Relaxed crystal structures

Ba2LaRuO6 (C2/m), relaxed in PBE:
{"group": "C2/m", "cell": {"a": 10.485, "b": 6.059, "c": 6.13, "beta": 125.14}, "sites": [["Ba", "4i", 0.2472, 0, 0.7424], ["La", "2a", 0, 0, 0], ["Ru", "2d", 0, 0.5, 0.5], ["O", "4i", 0.2735, 0, 0.2178], ["O", "8j", 0.0302, 0.2702, 0.305]]}

Ba2CrNbO6 (Fm-3m), relaxed in PBE:
{"group": "Fm-3m", "cell": {"a": 8.088}, "sites": [["Ba", "8c", 0.25, 0.25, 0.25], ["Cr", "4a", 0, 0, 0], ["Nb", "4b", 0.5, 0.5, 0.5], ["O", "24e", 0.2506, 0, 0]]}

Ba2MnSbO6 (I4/mmm), relaxed in PBE:
{"group": "I4/mmm", "cell": {"a": 5.67, "c": 8.59}, "sites": [["Ba", "4d", 0, 0.5, 0.25], ["Mn", "2a", 0, 0, 0], ["Sb", "2b", 0, 0, 0.5], ["O", "4e", 0, 0, 0.2696], ["O", "8h", 0.2433, 0.2433, 0]]}

Ba2Mn3O8 (C2/m), relaxed in PBE:
{"group": "C2/m", "cell": {"a": 12.33, "b": 6.02, "c": 5.119, "beta": 109.29}, "sites": [["Ba", "4i", 0.7196, 0, 0.6773], ["Mn", "2c", 0, 0, 0.5], ["Mn", "4g", 0, 0.257, 0], ["O", "8j", 0.0856, 0.2169, 0.3792], ["O", "4i", 0.0865, 0, 0.8939], ["O", "4i", 0.5948, 0, 0.9839]]}

Ba3CrO5 (I4/mcm), relaxed in PBE:
{"group": "I4/mcm", "cell": {"a": 7.339, "c": 11.792}, "sites": [["Ba", "4a", 0, 0, 0.25], ["Ba", "8h", 0.6819, 0.1819, 0], ["Cr", "4b", 0, 0.5, 0.25], ["O", "4c", 0, 0, 0], ["O", "16l", 0.1351, 0.6351, 0.1574]]}

BaZnCrO4 (P63), relaxed in PBE:
{"group": "P6_3", "cell": {"a": 5.408, "c": 9.074}, "sites": [["Ba", "2a", 0, 0, 0.25], ["Zn", "2b", "1/3", "2/3", 0.0451], ["Cr", "2b", "1/3", "2/3", 0.4552], ["O", "2b", "1/3", "2/3", 0.263], ["O", "6c", 0.3408, 0.314, 0.0107]]}

BaFeO4 (I41/amd), relaxed in PBE:
{"group": "I4_1/amd", "origin": 2, "cell": {"a": 7.953, "c": 6.838}, "sites": [["Ba", "4a", 0, 0.75, 0.125], ["Fe", "4b", 0, 0.25, 0.375], ["O", "16h", 0, 0.4153, 0.2276]]}

BaMnO4 (I41/amd), relaxed in PBE:
{"group": "I4_1/amd", "origin": 2, "cell": {"a": 7.944, "c": 6.848}, "sites": [["Ba", "4a", 0, 0.75, 0.125], ["Mn", "4b", 0, 0.25, 0.375], ["O", "16h", 0, 0.4153, 0.2283]]}

LiBaMnO4 (P63), relaxed in PBE:
{"group": "P6_3", "cell": {"a": 5.293, "c": 8.925}, "sites": [["Ba", "2a", 0, 0, 0.25], ["Li", "2b", "1/3", "2/3", 0.0514], ["Mn", "2b", "1/3", "2/3", 0.4543], ["O", "2b", "1/3", "2/3", 0.2641], ["O", "6c", 0.3493, 0.3133, 0.0081]]}
